Relaxed structures from a DFT study of these cases:
- tris(dimethylamino)silane adsorbed on a full inhibitor layer of (dimethylamino)trimethylsilane (bound by SiMe3(NMe2) → SiC5H14N* + ½ H2; 2.0 per nm²) on bare W(110)
- the reaction SiH(NMe2)3 → SiH(NMe2)2* + NMe2* (SiH(NMe2)3 = tris(dimethylamino)silane) at a full inhibitor layer of (dimethylamino)trimethylsilane (bound by SiMe3(NMe2) → SiC5H14N* + ½ H2; 2.0 per nm²) on bare W(110)
- the reaction SiH(NMe2)3 → Si(NMe2)3* + H* (SiH(NMe2)3 = tris(dimethylamino)silane) at a full inhibitor layer of (dimethylamino)trimethylsilane (bound by SiMe3(NMe2) → SiC5H14N* + ½ H2; 2.0 per nm²) on bare W(110)
- the reaction [C5H14NSi]* + SiH(NMe2)3 → NMe2* + [C5H14NSi]SiH(NMe2)2* (SiH(NMe2)3 = tris(dimethylamino)silane) at a full inhibitor layer of (dimethylamino)trimethylsilane (bound by SiMe3(NMe2) → SiC5H14N* + ½ H2; 2.0 per nm²) on bare W(110)
- tris(dimethylamino)silane adsorbed on a full inhibitor layer of (dimethylamino)trimethylsilane (bound by SiMe3(NMe2) → SiC5H14N* + ½ H2; 2.0 per nm²), less one molecule per cell, on bare W(110)
- the reaction SiH(NMe2)3 → Si(NMe2)3* + H* (SiH(NMe2)3 = tris(dimethylamino)silane) at a full inhibitor layer of (dimethylamino)trimethylsilane (bound by SiMe3(NMe2) → SiC5H14N* + ½ H2; 2.0 per nm²), less one molecule per cell, on bare W(110)

They can include metastable forms and reference structures, such as a clean host or a free molecule. Learned potentials proposed many of the starting structures, and made any amorphous part.

A slab (C21H61N6Si4W84), relaxed in r2SCAN+rVV10 with the first 42 atoms held:
176
Lattice="12.9382 0 0 -5.9863 11.47 0 0 0 30" pbc="T T F"
W 3.862 0.273 6
W 11.586 0.819 6
W 6.373 1.365 6
W 1.159 1.912 6
W 8.883 2.458 6
W 3.669 3.004 6
W -1.545 3.55 6
W 6.179 4.096 6
W 0.965 4.643 6
W 8.69 5.189 6
W 3.476 5.735 6
W -1.738 6.281 6
W 5.986 6.827 6
W 0.772 7.374 6
W 8.497 7.92 6
W 3.283 8.466 6
W -1.931 9.012 6
W 5.793 9.558 6
W 0.579 10.104 6
W -4.635 10.651 6
W 3.09 11.197 6
W 0 0 8.235
W 7.724 0.546 8.235
W 2.51 1.092 8.235
W 10.235 1.639 8.235
W 5.021 2.185 8.235
W -0.193 2.731 8.235
W 7.531 3.277 8.235
W 2.317 3.823 8.235
W 10.042 4.37 8.235
W 4.828 4.916 8.235
W -0.386 5.462 8.235
W 7.338 6.008 8.235
W 2.124 6.554 8.235
W -3.09 7.101 8.235
W 4.635 7.647 8.235
W -0.579 8.193 8.235
W 7.145 8.739 8.235
W 1.931 9.285 8.235
W -3.283 9.832 8.235
W 4.441 10.378 8.235
W -0.772 10.924 8.235
W 5.805 9.547 10.444
W 3.869 0.271 10.473
W 11.586 0.823 10.472
W 6.368 1.38 10.464
W 1.166 1.918 10.478
W 8.883 2.458 10.488
W 3.667 2.988 10.475
W -1.545 3.549 10.462
W 6.183 4.114 10.477
W 0.957 4.638 10.474
W 8.683 5.182 10.488
W 3.472 5.724 10.464
W -1.743 6.265 10.479
W 5.98 6.828 10.471
W 0.777 7.387 10.477
W 8.489 7.906 10.474
W 3.281 8.471 10.477
W -1.933 9.016 10.464
W 0.583 10.111 10.486
W -4.624 10.669 10.475
W 3.074 11.186 10.472
W 0.028 0.03 12.613
W 10.274 1.649 12.617
W 5.066 2.178 12.609
W 2.287 3.863 12.645
W 4.789 4.922 12.612
W -0.411 5.48 12.627
W 2.117 6.569 12.619
W -3.108 7.087 12.618
W 4.596 7.668 12.603
W -0.594 8.189 12.622
W 7.134 8.768 12.6
W -3.271 9.813 12.613
W 4.431 10.354 12.612
W -0.74 10.914 12.613
W 7.765 0.51 12.67
W 2.529 1.079 12.749
W -0.182 2.711 12.682
W 7.554 3.26 12.668
W 9.994 4.38 12.723
W 7.311 6.055 12.744
W 1.884 9.23 12.807
C 9.399 0.26 14.305
H 4.215 10.887 14.495
C 0.773 3.478 14.569
C 8.943 3.77 14.648
H 7.897 3.308 14.715
H 1.812 3.951 14.664
H 9.956 1.117 14.77
N 2.571 1.219 15.133
H 4.623 1.733 15.098
H 0.176 4.26 15.071
N 7.259 6.126 15.136
H 6.524 11.396 15.107
H 9.531 3.01 15.18
H 5.151 5.967 15.211
N 1.903 9.313 15.19
H -2.633 7.18 15.255
H 6.345 8.024 15.303
H 8.117 8.066 15.252
H -0.206 9.566 15.335
H 3.55 3.095 15.425
H 6.002 4.429 15.424
H 2.637 7.339 15.387
H -4.051 10.679 15.373
H -2.302 10.921 15.428
H 0.366 7.903 15.503
H 3.882 8.591 15.468
H 5.944 0.344 15.576
C 3.707 2.035 15.623
C 7.257 7.518 15.643
Si 1.011 1.984 15.671
C 6.029 5.492 15.672
Si 2.319 11.027 15.662
C -3.263 11.343 15.734
Si 8.722 5.241 15.753
C 2.864 8.34 15.772
C 0.581 8.945 15.76
C -0.292 0.664 15.909
H 11.683 1.161 16.048
C -2.794 6.423 16.032
H -1.865 5.846 16.082
C 6.8 0.496 16.227
H 7.025 1.567 16.213
H 3.861 1.879 16.698
H 7.276 7.535 16.742
H 12.87 0.113 16.83
H 5.965 5.623 16.759
H -3.295 11.398 16.833
H 2.782 8.321 16.865
H 0.591 9.046 16.856
H -2.932 6.94 16.989
H 4.376 10.5 17.027
C 3.398 10.951 17.204
H 6.54 0.21 17.252
H 1.098 5.698 17.335
H 3.665 5.685 17.28
C 1.265 2.577 17.441
H 9.551 0.507 17.55
H 1.987 3.388 17.549
H 7.579 3.816 17.494
C 8.324 4.615 17.491
H 4.891 8.07 17.713
H 0.305 2.938 17.826
H 9.242 4.209 17.929
H 0.177 7.065 17.971
H 2.913 10.407 18.02
H 1.578 1.758 18.097
H 7.97 5.406 18.16
C 0.816 6.221 18.253
H 5.111 3.67 18.35
Si 3.491 5.865 18.745
C 5.21 8.028 18.756
H 6.303 8.137 18.776
H 0.208 5.533 18.86
H 4.113 2.37 19.024
N 1.999 6.685 18.951
C 4.531 3.366 19.226
H 4.784 8.9 19.275
N 4.813 6.774 19.357
N 3.479 4.321 19.488
H 1.183 8.471 19.7
H 5.229 3.266 20.071
C 1.721 7.58 20.051
H 2.096 2.974 20.32
C 2.582 3.931 20.549
H 2.654 7.906 20.513
H 6.461 6.566 20.647
H 1.801 4.683 20.676
C 5.364 6.576 20.68
H 1.1 7.113 20.831
H 5.027 5.623 21.089
H 5.065 7.373 21.378
H 3.102 3.816 21.512

A slab (C21H61N6Si4W84), relaxed in r2SCAN+rVV10 with the first 42 atoms held:
176
Lattice="12.9382 0 0 -5.9863 11.47 0 0 0 30" pbc="T T F"
W 3.862 0.273 6
W 11.586 0.819 6
W 6.373 1.365 6
W 1.159 1.912 6
W 8.883 2.458 6
W 3.669 3.004 6
W -1.545 3.55 6
W 6.179 4.096 6
W 0.965 4.643 6
W 8.69 5.189 6
W 3.476 5.735 6
W -1.738 6.281 6
W 5.986 6.827 6
W 0.772 7.374 6
W 8.497 7.92 6
W 3.283 8.466 6
W -1.931 9.012 6
W 5.793 9.558 6
W 0.579 10.104 6
W -4.635 10.651 6
W 3.09 11.197 6
W 0 0 8.235
W 7.724 0.546 8.235
W 2.51 1.092 8.235
W 10.235 1.639 8.235
W 5.021 2.185 8.235
W -0.193 2.731 8.235
W 7.531 3.277 8.235
W 2.317 3.823 8.235
W 10.042 4.37 8.235
W 4.828 4.916 8.235
W -0.386 5.462 8.235
W 7.338 6.008 8.235
W 2.124 6.554 8.235
W -3.09 7.101 8.235
W 4.635 7.647 8.235
W -0.579 8.193 8.235
W 7.145 8.739 8.235
W 1.931 9.285 8.235
W -3.283 9.832 8.235
W 4.441 10.378 8.235
W -0.772 10.924 8.235
W 5.805 9.547 10.444
W 3.867 0.269 10.475
W 11.584 0.822 10.468
W 6.367 1.379 10.465
W 1.168 1.917 10.477
W 8.883 2.458 10.487
W 3.669 2.986 10.469
W -1.541 3.552 10.466
W 6.185 4.115 10.474
W 0.957 4.641 10.472
W 8.685 5.183 10.488
W 3.474 5.726 10.462
W -1.743 6.265 10.481
W 5.982 6.83 10.469
W 0.775 7.385 10.481
W 8.489 7.906 10.475
W 3.281 8.471 10.476
W -1.932 9.015 10.466
W 0.582 10.11 10.487
W -4.623 10.669 10.477
W 3.071 11.185 10.472
W 0.024 0.03 12.608
W 10.267 1.647 12.614
W 5.058 2.179 12.603
W 2.298 3.866 12.624
W 4.793 4.925 12.607
W -0.401 5.462 12.65
W 2.128 6.582 12.619
W -3.103 7.083 12.618
W 4.6 7.67 12.604
W -0.592 8.182 12.624
W 7.135 8.769 12.603
W -3.274 9.82 12.615
W 4.435 10.355 12.616
W -0.749 10.918 12.619
W 7.759 0.509 12.669
W -0.189 2.707 12.67
W 7.552 3.26 12.665
W 9.99 4.377 12.729
W 7.311 6.058 12.743
W 2.509 1.088 12.765
W 1.883 9.235 12.81
C 9.397 0.263 14.308
C 0.738 3.631 14.49
H 4.211 10.889 14.501
C 8.938 3.767 14.65
H 1.802 4.07 14.59
H 7.889 3.308 14.709
H 9.954 1.116 14.777
H 0.179 4.447 14.992
N 2.495 1.32 15.146
H 4.57 1.72 15.114
N 7.24 6.113 15.128
H 12.368 0.175 15.25
H 9.519 3.005 15.187
H 5.133 5.916 15.174
H -2.632 7.168 15.24
N 1.894 9.321 15.191
H 6.3 7.997 15.313
H 8.072 8.064 15.263
H -0.217 9.577 15.335
H 3.571 3.148 15.389
H 6.012 4.394 15.411
H 2.61 7.345 15.4
H -4.227 10.82 15.444
H 0.354 7.915 15.506
H 3.87 8.581 15.465
H -2.47 10.976 15.497
H 5.926 0.337 15.57
C 3.67 2.088 15.624
C 6.014 5.459 15.65
C 7.219 7.501 15.648
Si 0.965 2.174 15.659
Si 2.308 11.036 15.66
Si 8.708 5.241 15.75
C 2.85 8.346 15.776
C 0.571 8.957 15.762
C -3.41 11.454 15.789
C -0.382 0.93 16.02
C -2.823 6.438 16.035
H -1.896 5.865 16.146
C 6.785 0.508 16.213
H 11.623 1.483 16.164
H 7.002 1.58 16.175
H 3.807 1.958 16.704
H 5.933 5.601 16.734
H 7.238 7.505 16.746
H 2.546 0.076 16.885
H 2.776 8.338 16.871
H 0.581 9.061 16.856
H -0.154 0.419 16.963
H -2.999 6.988 16.967
H 4.368 10.534 17.025
H 6.531 0.241 17.245
C 3.38 10.962 17.206
C 1.292 2.894 17.371
H 2.042 3.687 17.385
H 3.659 5.838 17.363
H 7.592 3.792 17.489
C 8.308 4.617 17.489
H 9.512 0.516 17.566
H 1.116 5.998 17.607
H 0.357 3.317 17.753
H 4.89 8.235 17.806
H 9.234 4.248 17.943
H 2.904 10.398 18.013
H 1.606 2.125 18.084
H 7.917 5.401 18.146
H 5.139 3.744 18.234
H 0.312 7.356 18.406
C 0.93 6.467 18.577
H 6.397 8.289 18.731
Si 3.623 5.971 18.844
C 5.313 8.141 18.809
H 4.167 2.453 18.959
C 4.632 3.43 19.151
H 0.337 5.763 19.183
N 2.182 6.829 19.209
N 5.013 6.837 19.361
H 4.912 8.963 19.421
N 3.638 4.405 19.537
H 5.402 3.283 19.924
H 1.51 8.583 20.155
H 2.282 3.059 20.415
C 2.024 7.642 20.394
H 6.792 6.58 20.455
C 2.811 3.994 20.645
C 5.704 6.57 20.604
H 3.002 7.887 20.813
H 2.064 4.758 20.861
H 5.422 5.589 20.986
H 1.436 7.139 21.177
H 5.474 7.317 21.378
H 3.398 3.824 21.561

A slab (C21H61N6Si4W84), relaxed in r2SCAN+rVV10 with the first 42 atoms held:
176
Lattice="12.9382 0 0 -5.9863 11.47 0 0 0 30" pbc="T T F"
W 3.862 0.273 6
W 11.586 0.819 6
W 6.373 1.365 6
W 1.159 1.912 6
W 8.883 2.458 6
W 3.669 3.004 6
W -1.545 3.55 6
W 6.179 4.096 6
W 0.965 4.643 6
W 8.69 5.189 6
W 3.476 5.735 6
W -1.738 6.281 6
W 5.986 6.827 6
W 0.772 7.374 6
W 8.497 7.92 6
W 3.283 8.466 6
W -1.931 9.012 6
W 5.793 9.558 6
W 0.579 10.104 6
W -4.635 10.651 6
W 3.09 11.197 6
W 0 0 8.235
W 7.724 0.546 8.235
W 2.51 1.092 8.235
W 10.235 1.639 8.235
W 5.021 2.185 8.235
W -0.193 2.731 8.235
W 7.531 3.277 8.235
W 2.317 3.823 8.235
W 10.042 4.37 8.235
W 4.828 4.916 8.235
W -0.386 5.462 8.235
W 7.338 6.008 8.235
W 2.124 6.554 8.235
W -3.09 7.101 8.235
W 4.635 7.647 8.235
W -0.579 8.193 8.235
W 7.145 8.739 8.235
W 1.931 9.285 8.235
W -3.283 9.832 8.235
W 4.441 10.378 8.235
W -0.772 10.924 8.235
W 5.81 9.556 10.45
W 3.877 0.269 10.466
W 11.578 0.816 10.464
W 6.373 1.384 10.469
W 1.162 1.911 10.474
W 8.873 2.458 10.481
W 3.665 2.99 10.472
W -1.555 3.556 10.453
W 6.177 4.116 10.476
W 0.956 4.636 10.479
W 8.672 5.181 10.493
W 3.469 5.725 10.473
W -1.745 6.265 10.486
W 5.978 6.829 10.474
W 0.778 7.385 10.486
W 8.49 7.907 10.466
W 3.285 8.471 10.482
W -1.926 9.01 10.467
W 0.588 10.11 10.486
W -4.617 10.663 10.464
W 3.077 11.187 10.471
W 10.264 1.657 12.6
W 5.067 2.185 12.604
W 4.803 4.919 12.617
W 2.128 6.579 12.644
W -3.104 7.094 12.614
W 4.602 7.665 12.618
W -0.573 8.202 12.641
W 7.127 8.797 12.579
W -3.271 9.808 12.596
W 4.45 10.368 12.624
W -0.72 10.915 12.612
W 0.011 0.052 12.681
W 7.776 0.539 12.67
W 2.576 1.052 12.729
W -0.19 2.719 12.652
W 7.544 3.304 12.723
W 2.3 3.841 12.66
W 10.009 4.376 12.679
W -0.418 5.454 12.659
W 7.303 6.074 12.755
W 1.903 9.267 12.798
H 0.444 6.719 13.764
C 9.462 0.288 14.305
C 0.78 3.363 14.522
H 4.329 10.958 14.487
H 10.014 1.17 14.748
H 1.852 3.681 14.709
C 8.621 3.73 14.664
Si 0.655 1.475 14.828
H 9.619 4.268 14.776
N 2.408 0.963 15.043
H 8.816 2.759 15.133
H -4.093 8.052 15.075
H 0.202 4.039 15.162
N 7.536 6.395 15.152
H -3.27 6.477 15.156
N 1.88 9.368 15.195
H -4.245 10.428 15.159
H 5.083 4.43 15.364
H 2.412 7.331 15.357
H 0.146 8.172 15.374
H 6.497 8.224 15.387
H -0.166 9.911 15.395
H -2.498 10.657 15.421
H 3.361 2.816 15.459
H 5.481 6.779 15.485
C 8.809 7.055 15.526
H 3.77 8.448 15.482
H 6.31 0.856 15.559
C -3.493 11.078 15.617
H 4.338 1.378 15.727
C 0.518 9.134 15.735
Si 2.442 11.03 15.69
C 3.331 1.795 15.825
Si 7.548 4.71 15.815
C 6.45 7.195 15.763
C 2.731 8.294 15.771
C 5.794 4.187 16.158
C 7.039 0.618 16.333
H 5.754 3.106 16.304
H 0.232 5.99 16.382
C -0.191 1.167 16.488
H 11.805 1.723 16.501
H 8.907 7.153 16.615
H 12.522 0.113 16.66
H 7.484 1.556 16.678
H 2.593 5.319 16.713
H -3.66 11.107 16.703
H -1.267 5.134 16.767
H -1.206 6.902 16.845
H 0.536 9.1 16.836
H 3.054 1.792 16.889
H 6.546 7.217 16.859
H 2.632 8.256 16.862
H 4.479 10.23 16.94
H 5.46 4.661 17.087
C -0.63 5.989 17.051
H 6.542 0.154 17.189
H 1.666 3.907 17.208
C 3.585 10.815 17.165
H 0.428 1.529 17.317
H 9.901 0.333 17.5
C 8.356 4.732 17.515
H 9.427 4.931 17.464
C 2.303 4.715 17.576
H 8.229 3.745 17.973
H 3.21 4.251 17.972
H 3.07 10.34 18.003
H 7.907 5.458 18.199
N -0.22 5.922 18.436
H 4.121 6.454 18.472
H 4.021 8.195 18.76
Si 1.407 5.652 18.915
C 3.718 7.213 19.146
H -2.067 5.253 19.215
H -1.852 7.01 19.217
N 2.276 7.114 19.218
C -1.327 6.053 19.358
H -0.164 3.469 19.564
H 1.961 9.147 19.653
H 0.592 8.08 19.997
C 1.68 8.154 20.029
H 4.204 7.089 20.126
H 1.234 2.619 20.247
C 0.565 3.485 20.377
N 1.287 4.741 20.378
H -0.971 6.001 20.386
H 1.994 8.106 21.084
H 0.022 3.34 21.32
H 3.063 4.023 21.309
C 2.291 4.803 21.418
H 2.787 5.773 21.41
H 1.833 4.667 22.406

A slab (C21H61N6Si4W84), relaxed in r2SCAN+rVV10 with the first 42 atoms held:
176
Lattice="12.9382 0 0 -5.9863 11.47 0 0 0 30" pbc="T T F"
W 3.862 0.273 6
W 11.586 0.819 6
W 6.373 1.365 6
W 1.159 1.912 6
W 8.883 2.458 6
W 3.669 3.004 6
W -1.545 3.55 6
W 6.179 4.096 6
W 0.965 4.643 6
W 8.69 5.189 6
W 3.476 5.735 6
W -1.738 6.281 6
W 5.986 6.827 6
W 0.772 7.374 6
W 8.497 7.92 6
W 3.283 8.466 6
W -1.931 9.012 6
W 5.793 9.558 6
W 0.579 10.104 6
W -4.635 10.651 6
W 3.09 11.197 6
W 0 0 8.235
W 7.724 0.546 8.235
W 2.51 1.092 8.235
W 10.235 1.639 8.235
W 5.021 2.185 8.235
W -0.193 2.731 8.235
W 7.531 3.277 8.235
W 2.317 3.823 8.235
W 10.042 4.37 8.235
W 4.828 4.916 8.235
W -0.386 5.462 8.235
W 7.338 6.008 8.235
W 2.124 6.554 8.235
W -3.09 7.101 8.235
W 4.635 7.647 8.235
W -0.579 8.193 8.235
W 7.145 8.739 8.235
W 1.931 9.285 8.235
W -3.283 9.832 8.235
W 4.441 10.378 8.235
W -0.772 10.924 8.235
W 5.806 9.546 10.444
W 3.866 0.271 10.476
W 11.586 0.82 10.467
W 6.367 1.379 10.464
W 1.17 1.917 10.475
W 8.884 2.457 10.485
W 3.67 2.987 10.467
W -1.541 3.552 10.466
W 6.185 4.116 10.474
W 0.956 4.643 10.468
W 8.684 5.182 10.489
W 3.474 5.729 10.46
W -1.745 6.266 10.48
W 5.982 6.829 10.471
W 0.774 7.389 10.482
W 8.489 7.904 10.479
W 3.28 8.472 10.477
W -1.932 9.019 10.469
W 0.583 10.111 10.487
W -4.621 10.67 10.478
W 3.072 11.184 10.472
W 0.029 0.023 12.606
W 10.27 1.646 12.615
W 5.06 2.187 12.602
W 2.304 3.874 12.612
W 4.79 4.926 12.609
W -0.398 5.446 12.65
W 2.124 6.59 12.612
W -3.117 7.067 12.625
W 4.598 7.669 12.608
W -0.574 8.193 12.641
W 7.13 8.757 12.603
W -3.271 9.842 12.634
W 4.437 10.358 12.612
W -0.736 10.94 12.622
W 7.768 0.512 12.668
W -0.19 2.7 12.659
W 7.554 3.26 12.662
W 9.993 4.377 12.729
W 2.508 1.093 12.774
W 7.315 6.053 12.756
W 1.886 9.237 12.822
H -2.299 8.434 13.691
C 9.398 0.265 14.307
C 0.721 3.692 14.444
H 4.206 10.887 14.501
C 8.947 3.73 14.636
H 1.793 4.116 14.557
H 7.897 3.27 14.694
H 9.965 1.109 14.776
H 0.17 4.526 14.935
H 4.54 1.702 15.147
N 2.453 1.365 15.15
H 9.519 2.958 15.166
H 5.136 5.878 15.216
N 7.243 6.058 15.162
N 1.97 9.316 15.204
H 12.317 0.287 15.318
H -2.607 7.079 15.349
H 8.091 7.999 15.32
H 3.581 3.162 15.387
H 6.002 4.343 15.394
H 2.834 7.401 15.417
H 6.32 7.95 15.357
H 4.004 8.726 15.409
H -0.146 9.43 15.428
H 5.874 0.211 15.507
H -4.319 10.884 15.466
H -2.559 11.005 15.547
C 3.645 2.103 15.637
H 0.539 7.807 15.562
Si 0.942 2.264 15.655
C 6.013 5.398 15.674
C 7.231 7.442 15.695
Si 2.295 11.051 15.66
C 2.492 0.035 15.814
Si 8.707 5.17 15.783
C 3.017 8.424 15.765
C 0.695 8.859 15.82
C -0.426 1.06 16.066
H 6.866 1.534 16.081
C -2.815 6.339 16.121
C 6.713 0.454 16.156
H 11.589 1.634 16.192
H -1.903 5.743 16.232
H 3.756 1.98 16.72
H 5.938 5.487 16.765
H 7.243 7.44 16.794
H 2.447 0.144 16.908
H 2.994 8.445 16.859
H 0.736 8.956 16.915
H -0.204 0.58 17.025
H -2.998 6.858 17.068
H 4.33 10.645 17.1
H 6.46 0.21 17.193
H 2.011 3.896 17.243
C 3.33 11.062 17.231
C 1.297 3.076 17.319
H 7.61 3.634 17.44
C 8.309 4.471 17.485
H 9.431 0.633 17.552
H 0.359 3.495 17.698
H 4.996 7.425 17.714
H 2.797 6.213 17.761
H 5.692 2.874 17.94
H 9.243 4.093 17.916
H 2.838 10.528 18.049
H 1.663 2.374 18.073
H 4.261 3.892 18.174
H 7.903 5.201 18.19
C 4.941 3.2 18.674
C 4.97 7.422 18.811
C 2.844 6.294 18.858
H 4.364 2.303 18.961
H 2.315 7.221 19.134
H 4.532 8.382 19.129
H 5.996 7.383 19.183
H 2.304 5.451 19.287
N 4.217 6.295 19.314
H 7.384 2.796 19.755
N 5.554 3.838 19.814
C 6.568 3.03 20.452
Si 4.873 5.256 20.549
H 6.164 2.073 20.817
H 6.991 3.566 21.303
H 3.914 2.705 21.405
N 3.454 4.741 21.431
H 2.863 6.723 21.741
H 2.235 3.084 21.828
C 3.278 3.404 21.947
H 1.568 5.526 21.924
C 2.632 5.721 22.107
H 3.521 3.335 23.018
H 2.789 5.711 23.194

A slab (C21H61N6Si4W84), relaxed in r2SCAN+rVV10 with the first 42 atoms held:
176
Lattice="12.9382 0 0 -5.9863 11.47 0 0 0 30" pbc="T T F"
W 3.862 0.273 6
W 11.586 0.819 6
W 6.373 1.365 6
W 1.159 1.912 6
W 8.883 2.458 6
W 3.669 3.004 6
W -1.545 3.55 6
W 6.179 4.096 6
W 0.965 4.643 6
W 8.69 5.189 6
W 3.476 5.735 6
W -1.738 6.281 6
W 5.986 6.827 6
W 0.772 7.374 6
W 8.497 7.92 6
W 3.283 8.466 6
W -1.931 9.012 6
W 5.793 9.558 6
W 0.579 10.104 6
W -4.635 10.651 6
W 3.09 11.197 6
W 0 0 8.235
W 7.724 0.546 8.235
W 2.51 1.092 8.235
W 10.235 1.639 8.235
W 5.021 2.185 8.235
W -0.193 2.731 8.235
W 7.531 3.277 8.235
W 2.317 3.823 8.235
W 10.042 4.37 8.235
W 4.828 4.916 8.235
W -0.386 5.462 8.235
W 7.338 6.008 8.235
W 2.124 6.554 8.235
W -3.09 7.101 8.235
W 4.635 7.647 8.235
W -0.579 8.193 8.235
W 7.145 8.739 8.235
W 1.931 9.285 8.235
W -3.283 9.832 8.235
W 4.441 10.378 8.235
W -0.772 10.924 8.235
W 6.172 4.104 10.448
W 8.498 7.926 10.447
W 3.869 0.271 10.458
W 11.601 0.827 10.451
W 6.388 1.37 10.472
W 1.163 1.921 10.483
W 8.888 2.462 10.478
W 3.669 2.994 10.478
W -1.537 3.555 10.483
W 0.976 4.648 10.502
W 8.677 5.181 10.457
W 3.48 5.745 10.49
W -1.729 6.271 10.483
W 5.984 6.837 10.488
W 0.762 7.364 10.478
W 3.266 8.452 10.493
W -1.931 9.014 10.454
W 5.781 9.534 10.482
W 0.592 10.114 10.471
W -4.628 10.656 10.479
W 3.091 11.206 10.474
W 0.001 0.027 12.597
W 10.254 1.684 12.649
W 5.048 2.136 12.584
W 7.604 3.254 12.638
W 2.299 3.834 12.63
W 7.371 5.984 12.576
W -3.142 7.159 12.57
W -0.598 8.229 12.616
W 1.936 9.291 12.624
W -3.307 9.825 12.613
W 4.408 10.392 12.586
W -0.738 10.924 12.593
W 7.736 0.549 12.733
W 2.558 1.048 12.729
W -0.151 2.698 12.693
W 10.058 4.412 12.665
W 4.875 4.876 12.669
W -0.489 5.54 12.747
W 7.092 8.792 12.696
W 2.104 6.564 12.764
W 4.643 7.59 12.837
H 4.721 3.856 14.35
C 8.514 1.765 14.477
H 9.666 1.951 14.549
H 1.823 6.14 14.539
N 5.928 8.459 14.478
H 8.128 2.857 14.589
C 0.972 3.329 14.589
H 9.971 4.961 14.598
H 5.064 10.428 14.604
H 2.048 3.705 14.662
C -1.828 5.05 14.675
H 5.952 5.204 14.68
Si 3.371 6.631 15.009
H 7.356 6.972 14.966
H 6.996 11.205 14.97
N 2.638 0.985 15.118
H 4.712 1.392 15.127
H -1.511 4.089 15.1
H 0.467 4.154 15.109
C 5.165 4.579 15.153
H -0.492 8.061 15.191
C 5.135 9.476 15.184
H -3.984 10.416 15.163
H 0.721 11.033 15.151
H -2.2 8.487 15.362
H 4.13 9.144 15.428
H -2.242 10.69 15.368
C 6.626 7.622 15.461
H 11.786 0.895 15.557
H 3.665 2.772 15.561
C -3.235 11.069 15.622
C -0.148 0.516 15.725
C 3.8 1.701 15.665
Si 1.14 1.836 15.68
H 5.697 3.854 15.761
N 4.167 5.29 15.848
C -1.366 7.98 15.852
H 1.123 9.506 15.904
H 8.713 4.523 16.129
H 5.949 6.997 16.051
H 7.207 8.26 16.138
H 5.634 9.797 16.104
C 0.93 10.56 16.118
Si -1.891 6.217 16.15
H 0.868 6.845 16.229
Si 8.35 1.375 16.347
N 2.831 7.508 16.446
H 12.828 0.007 16.696
H 3.926 1.467 16.731
H 10.479 2.648 16.686
N 9.393 6.418 16.712
H 0.015 10.636 16.73
H -3.35 11.034 16.717
H 5.985 2.01 16.796
H -1.119 8.513 16.774
N 2.07 11.184 16.765
C 8.608 5.232 16.954
H 7.543 5.494 17.022
C 1.528 7.231 17
H 7.027 3.414 17.067
C 9.931 1.877 17.233
C 6.958 2.334 17.159
H -0.012 4.921 17.227
C 4.134 5.009 17.275
H 4.772 7.714 17.28
H 10.598 1.023 17.361
H 4.177 3.929 17.446
H 1.056 8.122 17.429
C 1.362 2.358 17.473
C -0.961 5.355 17.54
C 3.737 7.98 17.483
H -3.305 8.345 17.529
H 2.003 3.232 17.601
H 3.702 9.067 17.588
H 3.22 5.385 17.725
H 4.987 5.453 17.809
H 1.58 6.483 17.808
C -3.742 7.38 17.785
H 0.377 2.613 17.877
H -1.584 4.536 17.914
H 8.873 4.71 17.89
H 8.125 7.532 17.958
H 1.759 1.547 18.091
H 6.995 2.106 18.229
H 9.704 2.276 18.225
C 2.057 10.925 18.2
H -0.761 6.026 18.38
H 2.026 9.853 18.397
H 3.477 7.538 18.454
H -3.308 7.049 18.745
H 2.953 11.324 18.679
H 1.175 11.365 18.698
